Relaxed structures from a DFT study of the fcc Ir(111) / 4 atomic planes of rock-salt TiC(001) / fcc Ir(111) junction

They can include metastable forms and reference structures, such as a clean host or a free molecule. Learned potentials proposed many of the starting structures, and made any amorphous part.

The stack (C44Ir156Ti44), relaxed in r2SCAN under constraints:
244
Lattice="9.7608 0 0 2.9785 10.5139 0 0 0 42" pbc="T T F"
Ir 4.119 0.238 6.5
Ir 6.745 0.895 6.5
Ir 9.372 1.552 6.5
Ir 2.237 2.209 6.5
Ir 4.863 2.866 6.5
Ir 7.49 3.523 6.5
Ir 10.116 4.18 6.5
Ir 2.982 4.837 6.5
Ir 5.608 5.494 6.5
Ir 8.234 6.152 6.5
Ir 10.861 6.809 6.5
Ir 3.726 7.466 6.5
Ir 6.353 8.123 6.5
Ir 8.979 8.78 6.5
Ir 11.605 9.437 6.5
Ir 4.471 10.094 6.5
Ir 8.25 0.453 8.719
Ir 1.115 1.11 8.719
Ir 3.742 1.767 8.719
Ir 6.368 2.424 8.719
Ir 8.995 3.081 8.719
Ir 1.86 3.738 8.719
Ir 4.486 4.396 8.719
Ir 7.113 5.053 8.719
Ir 9.739 5.71 8.719
Ir 2.605 6.367 8.719
Ir 5.231 7.024 8.719
Ir 7.857 7.681 8.719
Ir 10.484 8.338 8.719
Ir 3.349 8.995 8.719
Ir 5.976 9.652 8.719
Ir 8.602 10.31 8.719
Ir 9.749 0.007 10.949
Ir 2.615 0.652 10.942
Ir 5.24 1.305 10.925
Ir 7.866 1.962 10.911
Ir 10.488 2.618 10.903
Ir 3.361 3.279 10.897
Ir 5.993 3.944 10.892
Ir 8.621 4.614 10.888
Ir 11.248 5.284 10.883
Ir 4.116 5.945 10.878
Ir 6.746 6.607 10.897
Ir 9.369 7.26 10.924
Ir 11.988 7.914 10.937
Ir 4.855 8.564 10.941
Ir 7.487 9.218 10.944
Ir 10.11 9.871 10.949
Ir 10.142 4.167 13.024
Ir 2.993 4.855 13.015
Ir 5.606 5.523 13.026
Ir 2.227 2.165 13.125
Ir 4.876 2.822 13.102
Ir 7.514 3.489 13.069
Ir 8.24 6.171 13.091
Ir 4.1 0.225 13.197
Ir 6.719 0.882 13.195
Ir 9.341 1.526 13.19
Ir 10.867 6.796 13.175
Ir 3.739 7.443 13.188
Ir 6.368 8.105 13.205
Ir 9.004 8.767 13.219
Ir 11.628 9.424 13.231
Ir 4.482 10.082 13.215
Ir 1.876 3.753 15.13
Ir 4.483 4.414 15.099
Ir 7.08 5.054 15.124
Ir 9.003 3.161 15.295
Ir 9.699 5.613 15.293
Ir 3.446 9.004 15.447
Ir 8.53 10.38 15.428
Ir 8.134 0.518 15.512
Ir 3.706 1.886 15.535
Ir 6.352 2.555 15.47
Ir 2.583 6.228 15.466
Ir 5.247 6.924 15.514
Ir 7.95 7.613 15.524
Ir 10.62 8.295 15.508
Ir 5.988 9.737 15.504
Ir 1.032 1.186 15.554
C 9.329 4.395 17.274
C 7.396 10.11 17.313
C 4.447 9.183 17.432
C 6.389 3.378 17.485
C 2.504 5.407 17.487
C 5.414 6.344 17.55
C 7.435 0.551 17.564
C 0.596 1.498 17.599
C 3.49 2.445 17.566
Ti 8.317 2.432 17.649
Ti 1.495 3.4 17.614
Ti 4.442 4.389 17.623
Ti 7.394 5.381 17.615
Ti 10.344 6.352 17.648
C 8.308 7.29 17.578
C 11.221 8.234 17.576
Ti 2.498 0.585 17.72
Ti 5.408 1.499 17.679
Ti 3.489 7.292 17.677
Ti 6.398 8.2 17.685
Ti 9.335 9.158 17.68
Ti 12.298 10.126 17.697
C 8.353 2.491 19.74
C 1.511 3.447 19.724
Ti 6.407 3.433 19.747
C 4.447 4.393 19.718
C 7.384 5.335 19.713
Ti 2.49 5.351 19.744
C 10.307 6.297 19.739
C 2.491 0.561 19.781
Ti 7.357 0.564 19.757
Ti 0.54 1.532 19.768
C 5.415 1.513 19.761
Ti 3.473 2.479 19.758
Ti 9.329 4.393 19.783
Ti 5.42 6.305 19.754
C 3.478 7.268 19.758
Ti 8.358 7.261 19.754
C 6.407 8.225 19.761
Ti 11.289 8.218 19.775
Ti 4.471 9.173 19.79
C 9.336 9.176 19.765
Ti 7.402 10.123 19.841
C 12.289 10.126 19.795
Ti 2.473 0.577 21.943
C 7.378 0.569 21.9
Ti 5.412 1.541 21.905
C 3.465 2.487 21.891
Ti 8.361 2.484 21.908
Ti 1.52 3.43 21.903
C 6.398 3.443 21.888
Ti 4.449 4.394 21.889
C 9.332 4.393 21.882
C 2.496 5.348 21.889
Ti 7.373 5.346 21.889
C 5.428 6.295 21.891
Ti 10.311 6.312 21.9
Ti 3.463 7.252 21.902
C 8.359 7.255 21.89
Ti 6.419 8.198 21.907
C 11.291 8.229 21.945
C 4.453 9.173 21.898
Ti 9.355 9.166 21.934
C 7.403 10.128 21.919
Ti 12.281 10.131 21.888
C 0.534 1.513 21.952
Ti 7.318 0.629 23.956
C 5.442 1.551 24.035
Ti 3.492 2.508 23.992
C 8.366 2.517 24.035
C 1.512 3.446 24.025
Ti 6.408 3.474 24.015
C 4.45 4.392 24.034
Ti 9.343 4.405 24.004
Ti 2.486 5.34 23.998
C 7.379 5.348 24.026
Ti 5.422 6.266 24.015
C 10.315 6.298 24.019
C 3.462 7.226 24.029
Ti 8.34 7.233 23.984
C 6.385 8.189 24.028
Ti 4.504 9.103 23.953
C 2.528 0.589 24.09
Ti 0.548 1.53 24.121
Ti 11.278 8.211 24.116
C 9.3 9.153 24.072
Ti 7.402 10.127 24.052
C 12.281 10.13 24.429
Ir 2.923 0.943 26.046
Ir 5.694 1.718 26.021
Ir 8.386 2.644 26.021
Ir 1.517 3.412 26.004
Ir 4.296 4.246 26.011
Ir 7.546 5.506 26.004
Ir 10.327 6.339 26
Ir 3.432 7.101 26.016
Ir 6.131 8.021 26.012
Ir 8.912 8.817 26.031
Ir 3.781 9.853 26.202
Ir 11.046 10.419 26.211
Ir 8.936 6.844 28.149
Ir 7.382 1.576 28.224
Ir 10.037 2.28 28.199
Ir 2.922 2.898 28.155
Ir 5.55 3.549 28.22
Ir 8.15 4.223 28.224
Ir 10.804 4.882 28.201
Ir 3.688 5.548 28.223
Ir 6.306 6.214 28.211
Ir 11.575 7.452 28.19
Ir 4.449 8.161 28.208
Ir 4.719 0.893 28.272
Ir 7.11 8.819 28.259
Ir 9.698 9.479 28.347
Ir 2.114 0.251 28.35
Ir 12.29 10.12 28.443
Ir 6.668 4.655 30.44
Ir 9.295 5.311 30.442
Ir 7.808 0.08 30.524
Ir 0.665 0.743 30.505
Ir 3.293 1.382 30.483
Ir 5.908 2.03 30.471
Ir 8.548 2.691 30.467
Ir 1.422 3.343 30.459
Ir 4.048 3.997 30.452
Ir 2.159 5.962 30.45
Ir 4.788 6.619 30.465
Ir 7.415 7.284 30.456
Ir 10.046 7.93 30.459
Ir 2.918 8.577 30.487
Ir 5.556 9.253 30.484
Ir 8.177 9.924 30.489
Ir 6.303 0.499 32.666
Ir 8.93 1.156 32.666
Ir 1.795 1.814 32.666
Ir 4.422 2.471 32.666
Ir 7.048 3.128 32.666
Ir 9.674 3.785 32.666
Ir 2.54 4.442 32.666
Ir 5.166 5.099 32.666
Ir 7.793 5.756 32.666
Ir 10.419 6.413 32.666
Ir 3.285 7.071 32.666
Ir 5.911 7.728 32.666
Ir 8.537 8.385 32.666
Ir 11.164 9.042 32.666
Ir 4.029 9.699 32.666
Ir 6.656 10.356 32.666
Ir 2.172 0.284 34.885
Ir 4.799 0.941 34.885
Ir 7.425 1.598 34.885
Ir 10.051 2.255 34.885
Ir 2.917 2.912 34.885
Ir 5.543 3.57 34.885
Ir 8.17 4.227 34.885
Ir 10.796 4.884 34.885
Ir 3.662 5.541 34.885
Ir 6.288 6.198 34.885
Ir 8.914 6.855 34.885
Ir 11.541 7.512 34.885
Ir 4.406 8.169 34.885
Ir 7.032 8.827 34.885
Ir 9.659 9.484 34.885
Ir 12.285 10.141 34.885

The stack (C44Ir160Ti44), relaxed in r2SCAN under constraints:
248
Lattice="9.7608 0 0 2.9785 10.5139 0 0 0 42" pbc="T T F"
Ir 4.119 0.238 6.5
Ir 6.745 0.895 6.5
Ir 9.372 1.552 6.5
Ir 2.237 2.209 6.5
Ir 4.863 2.866 6.5
Ir 7.49 3.523 6.5
Ir 10.116 4.18 6.5
Ir 2.982 4.837 6.5
Ir 5.608 5.494 6.5
Ir 8.234 6.152 6.5
Ir 10.861 6.809 6.5
Ir 3.726 7.466 6.5
Ir 6.353 8.123 6.5
Ir 8.979 8.78 6.5
Ir 11.605 9.437 6.5
Ir 4.471 10.094 6.5
Ir 8.25 0.453 8.719
Ir 1.115 1.11 8.719
Ir 3.742 1.767 8.719
Ir 6.368 2.424 8.719
Ir 8.995 3.081 8.719
Ir 1.86 3.738 8.719
Ir 4.486 4.396 8.719
Ir 7.113 5.053 8.719
Ir 9.739 5.71 8.719
Ir 2.605 6.367 8.719
Ir 5.231 7.024 8.719
Ir 7.857 7.681 8.719
Ir 10.484 8.338 8.719
Ir 3.349 8.995 8.719
Ir 5.976 9.652 8.719
Ir 8.602 10.31 8.719
Ir 9.761 0.031 10.878
Ir 2.631 0.692 10.894
Ir 5.255 1.347 10.921
Ir 7.873 1.999 10.938
Ir 10.499 2.65 10.941
Ir 3.371 3.305 10.941
Ir 5.996 3.958 10.95
Ir 8.613 4.608 10.95
Ir 11.239 5.255 10.941
Ir 4.103 5.906 10.926
Ir 6.729 6.562 10.912
Ir 9.351 7.217 10.903
Ir 11.983 7.879 10.898
Ir 4.856 8.543 10.893
Ir 7.484 9.212 10.889
Ir 10.111 9.883 10.884
Ir 9.006 8.762 13.028
Ir 11.62 9.453 13.017
Ir 4.47 10.124 13.023
Ir 4.123 0.26 13.083
Ir 10.848 6.768 13.13
Ir 3.737 7.423 13.104
Ir 6.375 8.086 13.075
Ir 6.749 0.883 13.173
Ir 9.382 1.529 13.188
Ir 2.253 2.189 13.198
Ir 4.888 2.852 13.216
Ir 7.514 3.509 13.233
Ir 10.129 4.167 13.215
Ir 2.97 4.827 13.188
Ir 5.581 5.482 13.197
Ir 8.202 6.127 13.191
Ir 10.5 8.354 15.142
Ir 3.351 9.014 15.102
Ir 5.944 9.656 15.119
Ir 7.862 7.764 15.319
Ir 8.561 10.219 15.272
Ir 4.418 4.472 15.433
Ir 8.223 0.314 15.456
Ir 1.126 1.008 15.519
Ir 3.824 1.699 15.532
Ir 6.5 2.379 15.509
Ir 9.107 3.081 15.462
Ir 1.889 3.822 15.454
Ir 6.999 5.122 15.502
Ir 5.213 7.155 15.5
Ir 9.654 5.78 15.554
Ir 2.563 6.479 15.555
C 3.242 4.166 17.336
C 8.15 8.956 17.301
C 1.257 0.398 17.543
C 10.025 3.23 17.486
C 5.216 7.941 17.513
C 11.083 9.967 17.472
Ti 6.184 0.401 17.645
C 4.153 1.344 17.576
C 7.063 2.286 17.57
C 6.251 5.118 17.553
C 9.18 6.061 17.594
C 2.316 7.008 17.581
Ti 10.07 7.965 17.616
Ti 3.252 8.947 17.61
Ti 6.211 9.946 17.608
Ti 9.093 1.346 17.677
Ti 2.238 2.266 17.676
Ti 5.179 3.212 17.675
Ti 8.136 4.175 17.693
Ti 11.081 5.139 17.703
Ti 4.237 6.063 17.687
Ti 7.137 6.998 17.651
Ti 1.264 0.346 19.735
C 6.141 0.341 19.737
Ti 4.199 1.306 19.738
Ti 9.121 6.095 19.75
Ti 2.293 7.044 19.745
Ti 5.218 7.999 19.732
C 10.092 8.013 19.733
C 3.267 8.956 19.729
C 6.197 9.899 19.717
Ti 11.071 9.91 19.739
C 9.079 1.312 19.76
C 2.253 2.273 19.763
Ti 7.132 2.272 19.754
C 5.186 3.227 19.762
Ti 10.069 3.229 19.768
Ti 3.249 4.179 19.804
C 8.132 4.179 19.775
Ti 6.181 5.128 19.761
C 11.07 5.129 19.779
C 4.234 6.077 19.777
C 7.168 7.053 19.765
Ti 8.144 8.957 19.768
C 1.266 0.358 21.878
Ti 6.146 0.356 21.889
C 4.191 1.309 21.885
Ti 9.082 1.306 21.866
Ti 2.257 2.253 21.856
C 7.137 2.261 21.876
Ti 5.197 3.212 21.901
C 10.079 3.213 21.88
C 3.249 4.166 21.889
Ti 8.131 4.184 21.907
C 6.189 5.144 21.912
Ti 11.065 5.139 21.917
Ti 4.241 6.092 21.919
C 9.112 6.102 21.93
C 2.285 7.047 21.924
Ti 7.162 7.044 21.878
C 5.217 7.987 21.919
Ti 10.093 8.001 21.912
C 8.14 8.946 21.885
Ti 3.26 8.954 21.904
Ti 6.186 9.909 21.904
C 11.076 9.917 21.87
Ti 10.092 3.222 23.947
Ti 1.25 0.346 23.967
Ti 4.192 1.293 23.974
Ti 7.151 2.257 23.958
Ti 3.247 4.147 23.975
Ti 6.151 5.083 24.005
Ti 9.085 6.054 24.042
Ti 2.272 7.044 24.038
Ti 5.229 8.034 24.037
Ti 8.179 9.001 23.995
Ti 11.086 9.946 23.962
C 6.078 0.368 24.07
C 5.267 3.199 24.1
C 8.192 4.145 24.072
C 11.087 5.096 24.093
C 10.097 8.061 24.145
C 3.247 8.999 24.083
C 6.144 9.941 24.056
C 9.047 1.312 24.178
C 4.227 6.034 24.167
C 2.259 2.245 24.302
C 7.164 7.049 24.356
Ir 5.5 0.429 26.134
Ir 5.998 3.169 26.149
Ir 8.655 3.83 26.107
Ir 1.565 4.527 26.108
Ir 3.105 9.572 26.117
Ir 5.805 10.264 26.105
Ir 8.099 1.135 26.189
Ir 0.879 1.872 26.188
Ir 3.414 2.519 26.219
Ir 4.213 5.201 26.174
Ir 10.201 8.872 26.165
Ir 6.863 5.807 26.354
Ir 7.559 8.26 26.352
Ir 9.498 6.398 26.519
Ir 2.345 7.06 26.549
Ir 4.941 7.701 26.522
Ir 1.251 0.236 28.445
Ir 3.887 0.897 28.429
Ir 6.511 1.555 28.415
Ir 9.126 2.214 28.434
Ir 1.965 2.873 28.46
Ir 4.578 3.528 28.455
Ir 7.201 4.173 28.463
Ir 9.849 4.812 28.526
Ir 2.736 5.47 28.549
Ir 8.728 9.442 28.469
Ir 11.36 10.088 28.455
Ir 5.374 6.136 28.58
Ir 8.004 6.814 28.624
Ir 10.616 7.502 28.632
Ir 3.468 8.17 28.622
Ir 6.101 8.818 28.555
Ir 6.872 0.046 30.708
Ir 9.498 0.696 30.706
Ir 2.37 1.35 30.705
Ir 4.994 2.003 30.697
Ir 7.611 2.654 30.698
Ir 10.237 3.3 30.71
Ir 3.102 3.952 30.724
Ir 5.727 4.608 30.738
Ir 8.35 5.265 30.746
Ir 7.231 9.906 30.723
Ir 10.983 5.926 30.751
Ir 3.855 6.591 30.756
Ir 6.483 7.261 30.76
Ir 9.11 7.931 30.764
Ir 11.738 8.592 30.769
Ir 4.608 9.253 30.75
Ir 5.367 0.471 32.928
Ir 7.993 1.128 32.928
Ir 0.859 1.785 32.928
Ir 3.485 2.442 32.928
Ir 6.112 3.099 32.928
Ir 8.738 3.757 32.928
Ir 1.603 4.414 32.928
Ir 4.23 5.071 32.928
Ir 6.856 5.728 32.928
Ir 9.483 6.385 32.928
Ir 2.348 7.042 32.928
Ir 4.974 7.699 32.928
Ir 7.601 8.356 32.928
Ir 10.227 9.013 32.928
Ir 3.093 9.671 32.928
Ir 5.719 10.328 32.928
Ir 1.236 0.256 35.147
Ir 3.862 0.913 35.147
Ir 6.489 1.57 35.147
Ir 9.115 2.227 35.147
Ir 1.98 2.884 35.147
Ir 4.607 3.541 35.147
Ir 7.233 4.198 35.147
Ir 9.86 4.855 35.147
Ir 2.725 5.513 35.147
Ir 5.351 6.17 35.147
Ir 7.978 6.827 35.147
Ir 10.604 7.484 35.147
Ir 3.47 8.141 35.147
Ir 6.096 8.798 35.147
Ir 8.722 9.455 35.147
Ir 11.349 10.112 35.147

One of the parted halves (C44Ir76Ti44), relaxed in r2SCAN with the first 32 atoms held:
164
Lattice="9.7608 0 0 2.9785 10.5139 0 0 0 42" pbc="T T F"
Ir 1.593 0.566 6.5
Ir 4.219 1.223 6.5
Ir 6.846 1.88 6.5
Ir 9.472 2.537 6.5
Ir 2.338 3.194 6.5
Ir 4.964 3.851 6.5
Ir 7.59 4.508 6.5
Ir 10.217 5.165 6.5
Ir 3.082 5.823 6.5
Ir 5.709 6.48 6.5
Ir 8.335 7.137 6.5
Ir 10.961 7.794 6.5
Ir 3.827 8.451 6.5
Ir 6.453 9.108 6.5
Ir 9.079 9.765 6.5
Ir 11.706 10.422 6.5
Ir 3.098 0.124 8.719
Ir 5.724 0.781 8.719
Ir 8.35 1.438 8.719
Ir 1.216 2.095 8.719
Ir 3.842 2.752 8.719
Ir 6.469 3.409 8.719
Ir 9.095 4.067 8.719
Ir 1.961 4.724 8.719
Ir 4.587 5.381 8.719
Ir 7.213 6.038 8.719
Ir 9.84 6.695 8.719
Ir 2.705 7.352 8.719
Ir 5.332 8.009 8.719
Ir 7.958 8.666 8.719
Ir 10.584 9.324 8.719
Ir 3.45 9.981 8.719
Ir 7.226 0.339 10.933
Ir 9.861 0.983 10.917
Ir 2.721 1.647 10.931
Ir 5.345 2.305 10.916
Ir 7.973 2.968 10.922
Ir 10.609 3.618 10.921
Ir 3.471 4.28 10.915
Ir 6.104 4.94 10.895
Ir 8.725 5.616 10.892
Ir 11.337 6.273 10.896
Ir 4.197 6.938 10.898
Ir 6.829 7.576 10.905
Ir 9.449 8.228 10.91
Ir 12.087 8.886 10.914
Ir 4.96 9.537 10.922
Ir 7.582 10.191 10.926
Ir 5.658 6.444 13.044
Ir 7.666 4.493 13.093
Ir 10.25 5.169 13.061
Ir 3.034 5.826 13.052
Ir 8.282 7.094 13.129
Ir 9.096 9.757 13.136
Ir 11.69 10.426 13.144
Ir 1.623 0.553 13.156
Ir 4.252 1.232 13.151
Ir 6.871 1.874 13.159
Ir 9.52 2.475 13.183
Ir 2.391 3.142 13.202
Ir 5.005 3.844 13.162
Ir 10.936 7.767 13.174
Ir 3.817 8.462 13.192
Ir 6.474 9.089 13.201
Ir 9.284 4.181 15.223
Ir 4.414 5.528 15.195
Ir 6.543 7.148 15.326
Ir 9.279 8.061 15.322
Ir 12.009 8.872 15.332
Ir 4.97 0.002 15.368
Ir 8.242 1.307 15.358
Ir 1.207 1.97 15.376
Ir 4.066 2.758 15.37
Ir 6.65 3.777 15.368
Ir 1.78 5.499 15.382
Ir 5.13 9.638 15.367
C 10.095 4.898 17.004
C 3.267 5.819 16.983
C 5.162 0.113 17.347
C 8.1 1.083 17.346
Ti 2.285 3.846 17.316
C 7.098 3.911 17.349
Ti 8.113 5.855 17.272
C 6.218 6.82 17.296
Ti 11.036 6.913 17.335
Ti 4.244 7.756 17.261
C 9.129 7.793 17.299
C 12.053 8.747 17.308
C 5.192 9.667 17.349
Ti 0.284 0.114 17.377
Ti 3.195 1.029 17.384
C 1.266 1.995 17.372
Ti 6.137 1.991 17.366
C 4.185 2.916 17.368
Ti 9.079 2.935 17.429
Ti 5.218 4.832 17.447
Ti 7.171 8.743 17.37
Ti 10.095 9.727 17.36
C 8.142 5.842 19.429
Ti 6.179 6.802 19.442
C 11.066 6.79 19.441
C 4.224 7.737 19.43
C 0.285 0.102 19.485
Ti 5.167 0.105 19.49
C 3.214 1.052 19.495
Ti 8.094 1.06 19.498
Ti 1.273 2.017 19.493
C 6.152 2.013 19.492
Ti 4.198 2.96 19.489
C 9.094 2.987 19.497
C 2.255 3.939 19.451
Ti 7.151 3.93 19.472
C 5.181 4.887 19.496
Ti 10.084 4.897 19.471
Ti 3.239 5.839 19.476
Ti 9.11 7.757 19.452
C 7.162 8.709 19.481
Ti 12.053 8.71 19.464
Ti 5.209 9.654 19.478
C 10.096 9.673 19.474
Ti 0.288 0.104 21.616
Ti 3.22 1.058 21.622
C 8.103 1.064 21.649
Ti 6.154 2.019 21.617
C 4.205 2.972 21.649
Ti 9.088 2.975 21.624
Ti 2.261 3.927 21.61
C 7.139 3.933 21.642
Ti 5.198 4.886 21.617
C 10.074 4.89 21.612
C 3.245 5.842 21.611
Ti 8.123 5.845 21.591
C 6.181 6.796 21.628
Ti 11.057 6.802 21.602
Ti 4.233 7.753 21.594
C 9.112 7.753 21.628
Ti 7.163 8.704 21.604
C 12.043 8.706 21.632
C 5.212 9.658 21.642
Ti 10.096 9.659 21.61
C 5.168 0.104 21.65
C 1.273 2.019 21.65
Ti 5.17 0.103 23.72
Ti 8.101 1.06 23.724
Ti 1.274 2.019 23.723
Ti 4.207 2.976 23.722
Ti 7.142 3.933 23.715
Ti 10.073 4.89 23.701
Ti 3.244 5.844 23.7
Ti 6.178 6.798 23.704
Ti 9.11 7.75 23.706
Ti 12.044 8.706 23.709
Ti 5.214 9.66 23.717
C 0.288 0.103 23.829
C 3.22 1.059 23.83
C 6.155 2.019 23.833
C 9.09 2.978 23.825
C 2.26 3.932 23.815
C 5.191 4.887 23.82
C 8.129 5.843 23.813
C 11.059 6.795 23.807
C 4.228 7.748 23.812
C 7.162 8.704 23.825
C 10.096 9.663 23.824

One of the parted halves (Ir80), relaxed in r2SCAN with the first 32 atoms held:
80
Lattice="9.7608 0 0 2.9785 10.5139 0 0 0 42" pbc="T T F"
Ir 2.248 0.244 32.372
Ir 4.874 0.902 32.372
Ir 7.501 1.559 32.372
Ir 10.127 2.216 32.372
Ir 2.993 2.873 32.372
Ir 5.619 3.53 32.372
Ir 8.245 4.187 32.372
Ir 10.872 4.844 32.372
Ir 3.737 5.501 32.372
Ir 6.364 6.158 32.372
Ir 8.99 6.816 32.372
Ir 11.616 7.473 32.372
Ir 4.482 8.13 32.372
Ir 7.108 8.787 32.372
Ir 9.735 9.444 32.372
Ir 12.361 10.101 32.372
Ir 7.878 0.029 34.591
Ir 0.743 0.686 34.591
Ir 3.37 1.343 34.591
Ir 5.996 2 34.591
Ir 8.622 2.658 34.591
Ir 1.488 3.315 34.591
Ir 4.114 3.972 34.591
Ir 6.741 4.629 34.591
Ir 9.367 5.286 34.591
Ir 2.233 5.943 34.591
Ir 4.859 6.6 34.591
Ir 7.485 7.257 34.591
Ir 10.112 7.914 34.591
Ir 2.977 8.572 34.591
Ir 5.604 9.229 34.591
Ir 8.23 9.886 34.591
Ir 2.255 0.233 25.781
Ir 4.881 0.891 25.781
Ir 7.507 1.548 25.781
Ir 10.134 2.205 25.78
Ir 2.999 2.861 25.78
Ir 5.626 3.519 25.779
Ir 8.252 4.176 25.78
Ir 10.878 4.833 25.78
Ir 3.744 5.491 25.779
Ir 6.37 6.148 25.779
Ir 8.997 6.805 25.78
Ir 11.622 7.463 25.78
Ir 4.488 8.119 25.781
Ir 7.115 8.776 25.781
Ir 9.741 9.433 25.781
Ir 12.367 10.091 25.781
Ir 3.375 1.333 27.95
Ir 8.628 2.647 27.95
Ir 1.493 3.304 27.95
Ir 4.12 3.961 27.949
Ir 6.746 4.618 27.949
Ir 9.372 5.275 27.95
Ir 2.238 5.933 27.949
Ir 4.865 6.589 27.95
Ir 7.491 7.246 27.95
Ir 10.117 7.904 27.95
Ir 2.983 8.561 27.95
Ir 7.883 0.018 27.95
Ir 0.749 0.675 27.95
Ir 6.002 1.99 27.95
Ir 5.609 9.218 27.95
Ir 8.235 9.875 27.951
Ir 6.379 0.46 30.166
Ir 9.005 1.117 30.166
Ir 1.871 1.774 30.166
Ir 4.497 2.431 30.166
Ir 7.123 3.088 30.165
Ir 9.75 3.745 30.166
Ir 2.616 4.402 30.165
Ir 5.242 5.059 30.165
Ir 7.868 5.716 30.165
Ir 10.495 6.374 30.166
Ir 3.36 7.031 30.166
Ir 5.987 7.688 30.166
Ir 8.613 8.345 30.166
Ir 11.239 9.002 30.166
Ir 4.105 9.659 30.166
Ir 6.731 10.316 30.166
